Relaxed structures: In0.0625Ga0.9375As0.5625Sb0.4375/In0.1875Al0.75Ga0.0625As0.6875Sb0.3125 on InP(001)

Each layer is strained to the substrate's lattice, and an alloy is one quasirandom cell.

Bulk In0.1875Al0.75Ga0.0625As0.6875Sb0.3125, strained in its (001) plane (12 Al, 11 As, 1 Ga, 3 In and 5 Sb atoms), relaxed in r2SCAN+rVV10:
32
Lattice="8.3226 0 0 0 8.3226 0 0 0 11.7909" pbc="T T T"
Al 0.02 4.292 0.822
In 8.245 8.2 0.751
Al 4.136 4.208 0.92
Al 4.261 8.285 0.855
As 6.261 4.284 2.216
As 2.058 4.202 2.321
As 6.181 8.208 2.32
Sb 2.144 8.316 2.39
In 6.245 2.096 3.716
Al 6.231 6.232 3.742
Ga 2.074 2.191 3.822
Al 2.084 6.14 3.842
As 8.301 6.242 5.142
As 0.06 2.084 5.249
As 4.179 6.23 5.155
As 4.101 2.091 5.266
Al 4.243 4.204 6.544
Al 8.251 4.191 6.523
Al 0.02 8.292 6.577
Al 4.139 8.273 6.597
As 6.253 4.276 7.918
As 6.255 8.211 7.929
Sb 2.083 4.18 8.037
As 2.065 8.276 8.025
In 6.222 2.099 9.361
Al 6.32 6.22 9.432
Al 2.1 1.966 9.465
Al 1.991 6.326 9.557
As 8.291 6.138 10.941
Sb 4.184 6.239 11.021
Sb 4.114 2.086 11.143
Sb 0.051 2.174 11.057

A superlattice of the two layers (17 Al, 33 As, 24 Ga, 7 In and 15 Sb atoms), relaxed in r2SCAN:
96
Lattice="8.3226 0 0 0 8.3226 0 0 0 35.2991" pbc="T T T"
Ga 4.151 0.018 0.762
Ga 4.246 4.146 0.797
Ga 8.216 4.181 0.806
In 0.011 8.304 0.779
As 6.137 0.02 2.234
As 2.187 0.005 2.265
As 6.22 4.145 2.274
Sb 2.082 4.171 2.275
Ga 6.145 6.273 3.611
Ga 2.098 1.981 3.738
Ga 6.216 2.05 3.677
Ga 2.189 6.357 3.714
As 4.171 2.043 5.108
As 8.309 2.01 5.089
As 4.189 6.293 5.123
Sb 8.306 6.294 5.138
Ga 4.167 4.162 6.395
Ga 8.32 4.033 6.492
Ga 4.177 0.017 6.582
Ga 8.308 0.111 6.682
As 2.111 0.048 8.029
As 6.211 0.05 8.027
Sb 2.125 4.136 8.009
Sb 6.201 4.132 8.02
Ga 6.227 6.363 9.434
Ga 6.128 1.978 9.548
Ga 2.096 6.346 9.45
Ga 2.203 2 9.56
Sb 8.313 2.091 11.002
Sb 8.309 6.242 10.998
As 4.18 2.002 11.055
Sb 4.174 6.311 11.053
Ga 4.238 4.048 12.422
Ga 8.218 4.162 12.575
Ga 4.171 0.107 12.658
In 0.006 0.009 12.805
Sb 2.131 4.137 13.987
As 6.168 4.134 13.97
As 6.107 0.039 14.197
As 2.228 0.063 14.201
Ga 6.097 6.182 15.419
Ga 6.196 2.157 15.522
Ga 2.252 6.295 15.487
Ga 2.131 2.074 15.634
Sb 0.003 6.139 16.827
As 8.292 2.202 16.898
As 4.203 2.122 17.036
As 4.187 6.202 17.001
Al 4.255 8.313 18.328
In 8.23 0.072 18.391
Al 0.017 4.086 18.488
Al 4.161 4.166 18.463
As 6.241 4.231 19.83
Sb 2.179 0.019 19.946
As 2.096 4.126 19.909
As 6.121 8.227 19.887
Al 6.229 6.226 21.305
In 6.198 2.069 21.353
Al 2.086 6.127 21.375
Ga 2.12 2.163 21.456
As 4.172 6.223 22.734
As 8.307 6.237 22.708
As 0.06 2.069 22.837
As 4.099 2.08 22.94
Al 8.256 4.186 24.115
Al 4.239 4.217 24.169
Al 4.14 8.247 24.222
Al 0.022 8.281 24.173
As 6.262 4.276 25.535
As 6.264 8.201 25.544
As 2.056 8.264 25.643
Sb 2.074 4.181 25.662
In 6.224 2.092 26.992
Al 2.094 1.955 27.09
Al 6.325 6.22 27.059
Al 1.981 6.327 27.187
As 8.288 6.147 28.582
Sb 4.181 6.257 28.648
Sb 0.054 2.164 28.704
Sb 4.108 2.064 28.779
Al 0.021 4.302 30.249
In 8.247 8.194 30.214
Al 4.132 4.212 30.314
Al 4.252 8.276 30.324
As 6.244 4.294 31.618
As 2.076 4.227 31.737
As 6.177 8.197 31.794
Sb 2.135 8.303 31.889
In 6.243 2.128 33.137
Al 6.203 6.195 33.205
Ga 2.079 2.237 33.253
Al 2.101 6.107 33.342
As 8.273 6.122 34.588
As 4.105 2.122 34.685
As 0.056 2.202 34.657
As 4.194 6.204 34.694
